Relaxed structures from a DFT study of an O vacancy near the interface of amorphous HfO2 on amorphous In3GaZn2O8

They can include metastable forms and reference structures, such as a clean host or a free molecule. Learned potentials proposed many of the starting structures, and made any amorphous part.

A periodic cell (Ga10Hf40In30O159Zn20, charge +1, net moment 1 μB), relaxed in HSE06:
259
Lattice="11 0 0 0 11 0 0 0 26.6804" pbc="T T T"
O 4.348 5.77 0.336
In 1.726 9.231 0.273
O 5.056 0.024 0.528
O 3.487 8.279 0.725
Ga 0.832 4.074 0.754
O 10.508 5.389 0.927
In 9.646 1.82 0.964
Zn 5.08 1.888 1.089
O 0.422 7.773 1.124
O 7.026 5.309 1.44
Zn 6.91 7.396 1.424
O 7.434 9.665 1.47
O 8.865 7.355 1.568
In 9.609 9.399 1.805
In 1.902 0.937 1.906
O 0.594 2.582 1.908
O 0.694 10.209 1.897
O 1.942 5.061 1.971
In 4.857 9.517 1.958
In 3.667 6.525 2.115
Zn 7.216 0.418 2.279
O 3.556 2.155 2.39
In 8.894 5.282 2.357
Ga 0.737 6.454 2.41
O 9.227 0.413 2.501
O 6.423 2.282 2.533
Zn 5.932 4.136 2.461
O 9.154 3.216 2.777
O 5.39 7.629 2.768
O 3.112 10.413 2.913
Zn 3.014 3.804 3.243
O 2.121 7.352 3.285
O 4.592 5.037 3.466
O 5.774 10.705 3.546
O 10.501 5.961 3.672
In 1.529 9.255 3.689
Zn 4.229 0.87 3.793
O 10.254 9.099 3.902
Zn 7.753 2.429 3.981
In 10.968 3.372 3.988
O 0.608 1.307 4.319
O 7.899 5.65 4.251
In 9.923 0.111 4.545
O 1.841 3.931 4.748
In 5.782 6.595 4.661
In 9.25 7.394 4.704
O 7.291 8.106 4.925
O 7.999 0.681 4.99
In 6.617 9.947 5.322
O 3.459 1.369 5.441
O 7.055 3.109 5.694
O 9.781 3.699 5.653
O 3.838 6.915 5.685
O 1.837 9.296 5.742
Ga 8.085 4.669 5.857
In 2.603 5.256 6.124
In 1.51 1.222 6.213
O 4.714 9.729 6.343
O 6.323 5.526 6.361
Ga 3.336 8.476 6.496
O 10.663 0.035 6.574
O 9.945 7.925 6.597
Ga 4.237 0.456 6.829
Zn 5.486 3.637 6.862
In 7.584 1.444 6.976
Zn 0.345 9.2 7.003
O 7.344 10.382 7.244
O 5.519 1.611 7.408
O 0.983 5.498 7.368
O 3.791 4.289 7.482
O 8.81 5.333 7.491
In 10.541 3.969 7.653
O 2.714 0.375 7.845
O 0.822 2.278 7.933
Ga 9.226 7.042 7.984
O 9.045 2.326 8.1
Zn 6.466 6.051 8.176
O 2.771 8.153 8.259
In 10.311 0.629 8.565
O 6.323 4.116 8.811
Zn 1.525 6.669 8.768
O 7.612 7.552 8.798
O 0.486 9.719 8.973
In 6.91 9.638 9.085
Zn 5.358 1.368 9.4
Zn 2.117 2.036 9.36
O 10.552 7.087 9.387
In 2.689 9.94 9.408
In 4.282 4.538 9.502
O 4.872 10.437 9.64
O 8.918 10.096 9.711
O 7.213 1.317 9.752
In 8 3.39 9.761
O 10.037 4.257 9.808
O 5.282 6.429 9.82
O 3.96 2.543 9.903
Ga 10.256 8.882 10.184
O 2.57 5.833 10.253
O 10.378 1.16 10.542
O 2.327 0.521 10.718
Ga 9.803 5.899 10.802
In 7.011 7.048 11.016
O 6.438 9.025 11.106
O 1.616 3.02 11.174
O 8.02 5.271 11.195
In 3.885 7.18 11.17
In 8.426 0.626 11.255
O 9.107 7.697 11.314
O 3.265 9.089 11.51
In 10.597 3.004 11.605
Ga 5.011 10.135 11.591
Zn 0.754 0.345 11.789
O 8.512 2.719 11.794
In 3.553 1.972 11.933
O 0.03 9.474 11.875
O 4.004 4.133 12.108
In 1.999 4.832 12.092
O 5.395 0.884 12.245
O 10.874 5.298 12.194
O 5.431 6.741 12.582
Zn 8.042 4.224 12.94
In 1.46 8.395 12.936
O 8.1 10.622 13.002
O 10.855 1.442 13.145
O 2.598 6.639 13.145
In 9.188 8.777 13.11
Ga 4.96 5.094 13.309
O 2.636 1.027 13.571
O 5.137 9.83 13.612
O 6.376 4.084 13.81
O 1.209 3.945 13.946
O 10.756 7.559 13.888
Zn 5.909 8.064 14.005
O 7.762 7.713 14.077
Hf 6.347 0.4 14.23
O 9.219 4.609 14.424
Hf 10.988 5.61 14.394
Zn 3.387 10.433 14.42
Zn 9.807 0.713 14.724
Hf 1.197 2.047 14.686
O 2.306 8.78 14.78
O 4.319 5.306 15.042
O 5.24 1.914 15.105
O 8.067 0.469 15.374
O 0.508 10.917 15.383
Hf 3.186 7.007 15.462
Zn 8.29 6.724 15.592
O 10.446 2.424 15.652
O 4.955 7.975 15.694
Hf 5.848 3.898 15.798
O 1.497 5.937 15.826
O 5.836 10.723 16.138
O 2.467 2.389 16.227
O 10.022 5.966 16.258
O 3.113 10.748 16.345
O 7.51 2.818 16.392
Hf 9.281 3.874 16.445
O 6.963 5.457 16.398
Hf 1.369 9.743 16.718
Hf 4.362 1.22 16.87
O 7.676 7.944 17.076
Hf 5.849 8.939 17.239
Hf 7.822 0.937 17.328
O 4.673 3.388 17.345
O 2.545 7.815 17.322
O 10.834 8.292 17.402
O 0.157 4.118 17.588
Hf 0.658 6.403 17.674
O 9.504 10.696 17.664
Hf 2.037 3.315 17.922
O 9.264 2.09 18.248
O 8.662 4.667 18.214
O 5.973 1.272 18.308
Hf 7.107 6.028 18.371
O 5.342 7.391 18.449
Hf 9.071 8.82 18.358
O 4.53 9.9 18.541
O 7.251 10.044 18.518
O 1.302 10.686 18.498
O 3.381 1.885 18.686
O 2.195 5.184 18.713
O 0.911 2.147 19.131
Hf 10.502 0.577 19.251
O 6.002 4.804 19.326
Hf 10.074 3.691 19.449
Hf 3.646 8.152 19.42
Hf 5.263 2.996 19.465
O 10.706 5.881 19.511
O 8.376 7.202 19.509
O 1.529 7.729 19.77
O 10.04 9.51 20.005
Hf 2.517 0.685 20.111
Hf 5.918 10.704 20.052
O 6.848 2.436 20.515
O 4.537 1.041 20.731
O 9.85 1.958 20.71
O 8.724 4.51 20.726
Hf 1.553 5.791 20.655
O 3.65 6.557 20.662
O 2.738 9.724 20.754
O 5.093 9.039 20.923
O 0.656 0.199 21.016
O 0.502 4.006 21.041
O 4.322 3.692 21.158
Hf 9.32 6.347 21.161
Hf 0.728 9.085 21.211
O 7.354 10.639 21.386
O 2.319 1.938 21.726
O 0.128 6.987 21.888
Hf 7.508 3.49 22.007
Hf 0.335 2.157 22.095
O 8.063 7.611 22.11
Hf 4.413 5.497 22.248
O 6.429 5.209 22.397
O 2.277 5.645 22.546
Hf 3.922 9.145 22.618
Hf 4.171 2.157 22.67
Hf 8.231 9.525 22.678
O 1.983 8.567 22.832
O 10.245 9.405 22.806
O 4.218 0.044 23.127
O 8.874 5.359 23.076
O 6.211 2.362 23.259
O 8.911 2.62 23.285
O 4.815 7.373 23.277
O 4.051 4.052 23.644
O 0.609 0.687 23.726
O 0.441 3.26 23.823
Hf 7.282 6.586 23.811
Hf 1.366 6.872 23.839
O 7.3 8.644 24.272
O 8.634 10.914 24.259
O 3.225 1.833 24.572
Hf 9.729 4.22 24.563
Hf 7.55 1.704 24.682
Hf 10.53 10.255 24.702
O 6.153 0.196 24.943
O 10.951 5.915 24.918
O 3.773 9.204 24.851
O 5.774 5.809 25.01
O 2.827 6.31 25.052
O 0.606 8.51 25.246
Hf 4.143 0.122 25.271
Hf 1.18 1.91 25.264
O 8.046 3.512 25.485
O 8.438 6.24 25.483
Hf 3.859 4.338 25.613
Hf 4.508 7.393 25.601
Hf 7.312 9.894 26.078
O 10.86 0.581 26.199
O 10.6 3.126 26.208
O 9.316 9.154 26.222
O 2.171 3.515 26.288
Zn 6.771 4.687 26.316
O 5.287 3.189 26.39
Hf 10.041 7.115 26.372
O 2.386 0.283 26.498
O 7.96 0.968 26.64
O 6.059 8.306 26.559

A periodic cell (Ga20Hf80In60O319Zn40, charge +2), relaxed in HSE06:
519
Lattice="11 11 0 -11 11 0 0 0 26.6804" pbc="T T T"
O 4.335 5.773 0.337
In 1.722 9.23 0.262
O 4.345 16.784 0.324
In 1.711 20.243 0.264
O -5.957 11.039 0.534
O 5.047 11.022 0.528
O -7.528 8.291 0.717
O 3.481 8.279 0.727
Ga 0.836 4.073 0.754
Ga 0.822 15.075 0.75
O -0.488 5.392 0.918
O -0.496 16.397 0.934
In -1.353 1.82 0.957
In -1.361 12.821 0.954
O 0.415 7.775 1.117
Zn -5.935 12.9 1.091
Zn 5.067 12.881 1.095
O 0.402 18.792 1.127
O -3.978 5.317 1.423
Zn -4.096 7.404 1.413
Zn 6.901 7.394 1.428
O -3.971 16.306 1.443
O -3.567 9.664 1.462
O 7.422 9.671 1.475
O -2.14 7.354 1.57
O -2.147 18.36 1.575
In -1.394 9.399 1.787
In -1.398 20.403 1.801
O 0.59 2.589 1.91
In -6.155 9.52 1.949
O 0.689 10.208 1.892
In 1.902 11.93 1.904
In -9.096 11.951 1.904
O 0.6 13.581 1.914
O 0.691 21.225 1.9
O 1.937 5.054 1.988
In 4.854 9.519 1.96
O 1.937 16.072 1.95
In 3.659 6.524 2.119
In 3.656 17.535 2.097
In -2.114 5.275 2.337
Zn -3.796 11.418 2.265
Zn 7.21 11.429 2.268
Ga 0.73 6.454 2.4
O 3.556 13.139 2.414
O -7.45 13.174 2.407
Zn 5.921 15.137 2.424
In -2.105 16.281 2.369
Ga 0.726 17.46 2.403
O -1.779 11.414 2.49
O 9.226 11.418 2.491
O -4.577 13.284 2.53
O 6.435 13.293 2.511
Zn -5.073 15.137 2.455
O -1.841 3.221 2.781
O -5.622 7.631 2.756
O 5.38 7.629 2.774
O -1.837 14.212 2.779
O -7.893 10.423 2.913
O 3.105 10.405 2.918
Zn 3.011 14.813 3.208
Zn 3.013 3.816 3.295
O 2.107 7.355 3.28
O 2.117 18.356 3.269
O 4.591 16.038 3.439
O 4.598 5.04 3.468
O -5.231 10.7 3.542
O 5.762 10.722 3.544
O -0.505 5.945 3.657
In 1.518 9.254 3.686
O -0.512 16.999 3.671
In 1.524 20.255 3.675
Zn 4.191 11.848 3.841
Zn -6.77 11.87 3.791
O -0.759 9.087 3.883
O -0.752 20.122 3.904
In -0.027 3.417 3.994
Zn -3.245 13.431 3.974
Zn 7.747 13.438 3.97
In -0.012 14.312 3.993
O -3.11 5.64 4.24
O 0.609 1.345 4.321
O 0.625 12.255 4.323
O -3.103 16.645 4.258
In -1.095 11.099 4.526
In 9.933 11.139 4.533
In -5.235 6.579 4.641
In 5.767 6.593 4.673
In -1.779 7.381 4.665
O 1.843 14.956 4.706
In -1.761 18.41 4.694
O 1.84 3.96 4.801
O -3.735 8.097 4.895
O 7.28 8.109 4.905
O -3.021 11.672 4.968
O 8.005 11.69 4.966
In -4.394 9.934 5.322
In 6.612 9.954 5.305
O -7.532 12.38 5.439
O 3.434 12.304 5.504
O -1.217 14.651 5.637
O -1.205 3.733 5.66
O 3.818 6.921 5.683
O -9.169 9.268 5.723
O 1.818 9.326 5.745
O -3.941 14.104 5.693
O 7.054 14.102 5.686
O 3.823 17.896 5.675
Ga -2.928 4.664 5.856
Ga -2.905 15.661 5.853
In 2.608 16.222 6.124
In 2.587 5.283 6.216
In 1.495 12.052 6.249
In -9.482 12.273 6.209
O -4.711 5.51 6.34
O -6.301 9.724 6.321
O 4.721 9.712 6.329
O -4.667 16.529 6.37
Ga -7.671 8.461 6.478
Ga 3.325 8.483 6.513
O -0.407 10.997 6.544
O -1.122 7.901 6.555
O 10.684 11.048 6.557
O -1.053 18.922 6.583
Ga -6.766 11.451 6.826
Ga 4.233 11.408 6.908
Zn -5.499 14.622 6.86
Zn 5.482 14.61 6.878
Zn 0.289 9.146 6.98
In -3.412 12.422 6.957
In 7.595 12.44 6.964
Zn 0.343 20.206 6.983
O -3.642 10.363 7.236
O 7.385 10.374 7.201
O -5.469 12.587 7.41
O 5.53 12.591 7.394
O 0.985 16.452 7.36
O 3.822 4.265 7.482
O -2.243 5.319 7.485
O 1.01 5.534 7.487
O 3.794 15.288 7.501
O -2.153 16.306 7.462
In -0.447 14.909 7.642
In -0.453 4.016 7.669
O -8.296 11.363 7.821
O 0.835 2.301 7.93
O 2.716 11.28 7.922
O 0.812 13.204 7.913
Ga -1.881 7.055 7.954
Ga -1.759 18.013 7.962
O -1.938 2.326 8.064
O -1.965 13.292 8.099
Zn -4.612 6.034 8.159
O 2.792 8.122 8.245
Zn -4.564 17.06 8.186
O 2.769 19.132 8.239
In 10.327 11.641 8.545
In -0.731 11.55 8.577
Zn 1.533 17.634 8.748
O -3.492 7.562 8.761
O -4.657 15.096 8.815
O 6.305 15.083 8.804
O -3.369 18.536 8.766
O 0.442 9.751 8.876
O 0.508 20.705 8.943
Zn 1.462 6.733 8.982
In 6.959 9.62 9.045
In -4.026 9.684 9.124
O -0.621 7.016 9.307
Zn 2.114 12.909 9.335
In -8.304 9.925 9.382
Zn -5.628 12.336 9.416
Zn 5.397 12.342 9.398
Zn -8.88 13.04 9.369
O -0.43 18.072 9.356
In 4.312 4.508 9.512
In 2.589 9.784 9.533
In 4.27 15.481 9.539
O -6.135 10.406 9.627
O 4.997 10.41 9.574
In -2.993 3.387 9.745
O 8.962 10.101 9.655
O -3.766 12.187 9.741
O 7.258 12.323 9.727
O -0.969 4.221 9.801
O -5.736 6.374 9.83
O 5.278 6.457 9.813
O -2.009 10.016 9.773
In -2.995 14.34 9.752
O -0.974 15.251 9.784
O -7.021 13.511 9.899
O 3.953 13.473 9.879
Ga -0.726 19.87 10.148
O 2.664 5.663 10.242
O 2.556 16.824 10.247
Ga -0.524 8.792 10.274
O -0.602 1.154 10.521
O -0.604 12.189 10.525
O 1.307 8.03 10.716
O -8.662 11.493 10.698
O 2.292 11.455 10.744
Ga -1.205 5.888 10.785
Ga -1.21 16.895 10.78
In -3.968 7.043 10.974
In 6.977 7.051 11.021
In 3.765 7.186 11.137
O -4.58 8.999 11.104
O 6.637 9.083 11.131
O 1.624 2.976 11.179
O -2.997 5.244 11.165
In -7.106 7.144 11.177
In 8.45 11.61 11.234
O 1.63 13.995 11.159
O -2.988 16.282 11.181
In -2.499 11.575 11.268
O -1.868 18.687 11.271
O -1.873 7.654 11.351
O -7.757 9.046 11.476
O 3.563 9.156 11.531
Ga 5.155 10.138 11.538
In -0.4 2.998 11.602
Ga -6.003 10.113 11.577
In -0.403 14.021 11.577
O -2.484 2.699 11.786
Zn -10.231 11.339 11.771
O -2.507 13.706 11.754
O 0.068 20.45 11.829
Zn 0.736 11.378 11.856
In 3.55 12.926 11.905
In -7.456 12.952 11.938
O 4.025 15.131 12.043
O 4.013 4.072 12.143
In 2.013 4.794 12.101
O -0.216 9.681 12.093
In 2.001 15.805 12.083
O -0.137 5.228 12.172
O -5.64 11.862 12.228
O 5.439 11.893 12.218
O -0.13 16.279 12.167
O 5.388 6.755 12.546
O -5.55 6.722 12.573
In 1.318 8.319 12.789
Zn -2.967 4.201 12.92
Zn -2.964 15.213 12.913
In 1.458 19.385 12.922
O -3.023 10.638 12.995
O 8.217 10.644 13.014
O -0.143 1.421 13.122
In -1.868 8.79 13.117
O 2.597 17.634 13.1
In -1.826 19.75 13.069
O 2.595 6.592 13.159
O -0.186 12.525 13.159
Ga 4.954 5.106 13.289
Ga 4.97 16.071 13.282
O -5.9 9.808 13.589
O -8.39 11.988 13.559
O 2.628 12.031 13.553
O 5.225 9.865 13.659
O 6.368 15.049 13.798
O -4.619 15.108 13.798
O 1.2 3.904 13.935
O -0.299 7.487 13.865
O 1.227 14.957 13.939
O -0.252 18.545 13.851
Zn -5.118 8.051 13.998
Zn 5.891 8.057 13.986
O -3.252 18.678 14.031
O -3.265 7.758 14.131
Hf -4.671 11.382 14.202
Hf 6.351 11.435 14.24
Zn 3.378 10.381 14.327
O -1.81 4.586 14.419
Hf -0.032 5.574 14.376
Zn -7.622 10.418 14.422
O -1.786 15.596 14.401
Hf -0.025 16.595 14.375
O 2.245 8.779 14.635
Hf 1.177 2.015 14.681
Zn 9.785 11.676 14.662
Zn -1.203 11.756 14.745
Hf 1.198 13.046 14.686
O -8.703 8.759 14.762
O 4.319 5.314 15.025
O 4.303 16.293 15.005
O -5.772 12.919 15.089
O 5.2 12.913 15.1
Hf 3.134 7.013 15.351
O -10.515 10.885 15.367
O 0.507 10.97 15.382
O -2.945 11.473 15.369
O 8.065 11.457 15.371
Hf 3.174 17.997 15.456
O -0.578 2.396 15.631
Zn -2.71 6.714 15.594
Zn -2.729 17.727 15.572
O -6.065 7.964 15.693
O 4.905 7.988 15.665
O -0.545 13.458 15.666
O 1.488 5.912 15.805
Hf -5.173 14.902 15.775
Hf 5.827 14.893 15.793
O 1.48 16.935 15.813
O -5.187 10.712 16.117
O -0.988 5.944 16.248
O 5.863 10.767 16.181
O -8.545 13.373 16.217
O 2.461 13.385 16.23
O -0.996 16.966 16.237
O -7.907 10.739 16.341
O 3.123 10.722 16.281
Hf -1.733 3.847 16.433
O -4.064 5.456 16.389
O -3.505 13.823 16.385
O 7.484 13.804 16.382
Hf -1.741 14.884 16.438
O -4.041 16.453 16.387
Hf -9.65 9.733 16.716
Hf 1.373 9.748 16.682
Hf -6.654 12.222 16.849
Hf 4.341 12.205 16.866
O -3.342 7.933 17.081
O 7.65 7.951 17.052
O 2.482 7.839 17.242
Hf -5.163 8.936 17.231
Hf 5.814 8.937 17.208
Hf -3.194 11.943 17.316
Hf 7.793 11.918 17.318
O -6.341 14.39 17.331
O 4.662 14.389 17.344
O 2.523 18.809 17.311
O -0.197 8.296 17.375
O -0.189 19.285 17.398
O 0.143 4.1 17.575
Hf 0.652 6.419 17.635
O 0.145 15.135 17.593
O -1.516 10.7 17.657
O 9.48 10.691 17.664
Hf 0.639 17.398 17.663
Hf 2.023 3.317 17.905
Hf 2.024 14.319 17.919
O -1.752 2.087 18.236
O -2.356 4.659 18.201
O -1.747 13.095 18.238
O -2.352 15.675 18.215
Hf -1.943 8.821 18.346
O -5.047 12.271 18.293
O 5.956 12.275 18.326
Hf -3.905 6.024 18.362
O -5.678 7.389 18.442
O 5.319 7.399 18.433
Hf -3.915 17.028 18.356
Hf -1.955 19.817 18.352
O -6.484 9.895 18.537
O 4.502 9.909 18.523
O -3.766 10.046 18.508
O 7.227 10.03 18.519
O -9.719 10.681 18.491
O 1.297 10.689 18.47
O 2.182 5.187 18.696
O -7.632 12.888 18.674
O 3.367 12.888 18.682
O 2.183 16.189 18.71
O 0.901 2.144 19.124
O 0.899 13.151 19.125
Hf -0.517 0.579 19.241
Hf -0.506 11.578 19.232
O -5.014 15.804 19.318
O 5.987 15.808 19.326
Hf -0.94 3.691 19.432
Hf -7.364 8.151 19.416
Hf 3.637 8.161 19.416
Hf -5.755 13.994 19.447
Hf -0.94 14.693 19.442
O -0.301 5.886 19.491
O -2.636 7.201 19.503
Hf 5.251 13.999 19.461
O -0.309 16.889 19.512
O -2.649 18.199 19.5
O 1.527 7.737 19.751
O 1.518 18.734 19.769
O -0.967 9.508 19.993
Hf -5.098 10.705 20.04
Hf 5.903 10.706 20.038
O -0.979 20.504 20
Hf -8.501 11.69 20.098
Hf 2.505 11.686 20.103
O -4.169 13.432 20.501
O 6.833 13.444 20.521
Hf 1.542 5.793 20.629
Hf 1.539 16.795 20.65
O -1.166 1.962 20.701
O -2.285 4.513 20.718
O 3.641 6.559 20.651
O -6.479 12.042 20.721
O 4.522 12.041 20.731
O -1.162 12.957 20.7
O -2.284 15.51 20.731
O 3.637 17.557 20.662
O -8.278 9.73 20.751
O 2.724 9.728 20.751
O -5.923 9.04 20.919
O 5.071 9.033 20.904
O 0.489 4.009 21.029
O -10.362 11.202 21.008
O 0.645 11.2 21.002
O 0.492 15.006 21.035
Hf -1.686 6.349 21.141
O -6.687 14.691 21.149
Hf 0.717 9.086 21.197
O 4.307 14.693 21.159
Hf -1.696 17.351 21.152
Hf 0.712 20.089 21.202
O -3.663 10.635 21.378
O 7.326 10.638 21.387
O -8.695 12.939 21.718
O 2.307 12.936 21.723
O 0.121 6.992 21.872
O 0.112 17.988 21.886
Hf -3.511 14.485 21.992
Hf 7.5 14.497 22.003
Hf 0.321 2.162 22.081
O -2.939 7.612 22.105
Hf 0.324 13.158 22.081
O -2.956 18.614 22.103
Hf 4.402 5.495 22.232
Hf 4.4 16.497 22.244
O -4.583 5.215 22.393
O -4.581 16.207 22.392
O 2.267 5.643 22.528
O 2.262 16.645 22.544
Hf 3.912 9.143 22.61
Hf -7.097 9.152 22.609
Hf -2.779 9.526 22.669
Hf 8.215 9.527 22.673
Hf -6.842 13.157 22.659
Hf 4.163 13.155 22.663
O 1.974 8.568 22.825
O -0.764 9.409 22.798
O 1.965 19.571 22.828
O -0.771 20.407 22.801
O -2.134 5.356 23.07
O -6.789 11.049 23.123
O 4.214 11.04 23.125
O -2.134 16.372 23.079
O -2.095 2.62 23.281
O -6.209 7.38 23.276
O 4.811 7.374 23.27
O -4.801 13.359 23.255
O 6.203 13.367 23.262
O -2.107 13.623 23.277
O 4.042 4.054 23.635
O 4.041 15.052 23.645
O 0.598 0.689 23.72
O 0.602 11.686 23.719
O 0.433 3.262 23.816
Hf -3.72 6.585 23.802
Hf 1.361 6.868 23.821
O 0.425 14.257 23.819
Hf -3.733 17.588 23.805
Hf 1.351 17.875 23.832
O -3.708 8.645 24.267
O 7.288 8.647 24.271
O -2.376 10.915 24.254
O 8.622 10.915 24.255
Hf -1.277 4.22 24.556
O -7.785 12.836 24.566
O 3.214 12.829 24.567
Hf -1.283 15.223 24.553
Hf -0.477 10.255 24.69
Hf -3.461 12.708 24.675
Hf 7.544 12.705 24.676
Hf -0.481 21.257 24.692
O -7.245 9.214 24.848
O -0.055 5.917 24.905
O 3.76 9.203 24.85
O -4.856 11.197 24.944
O 6.144 11.2 24.945
O -0.061 16.917 24.92
O -5.233 5.817 24.999
O 5.762 5.808 25.01
O 2.821 6.311 25.042
O 2.813 17.314 25.051
O 0.598 8.511 25.239
O 0.592 19.513 25.244
Hf 1.173 1.913 25.255
Hf -6.865 11.129 25.267
Hf 4.135 11.121 25.266
Hf 1.172 12.911 25.255
O -2.961 3.512 25.482
O -2.567 6.243 25.479
O -2.959 14.511 25.485
O -2.58 17.246 25.487
Hf 3.856 4.341 25.604
Hf -6.502 7.401 25.583
Hf 4.499 7.394 25.601
Hf 3.845 15.347 25.611
Hf -3.692 9.895 26.068
Hf 7.302 9.896 26.078
O -0.144 0.58 26.194
O -0.403 3.128 26.205
O -1.689 9.153 26.216
O -0.148 11.584 26.192
O -0.406 14.131 26.211
O -1.696 20.158 26.224
O 2.168 3.518 26.283
Zn -4.24 4.691 26.3
O 2.162 14.512 26.285
Zn -4.228 15.695 26.314
Hf -0.959 7.114 26.359
O -5.718 14.195 26.39
O 5.266 14.203 26.412
Hf -0.974 18.117 26.371
O -8.62 11.294 26.501
O 2.379 11.283 26.5
O -4.957 8.318 26.555
O 6.051 8.306 26.563
O -3.047 11.968 26.637
O 7.956 11.969 26.638
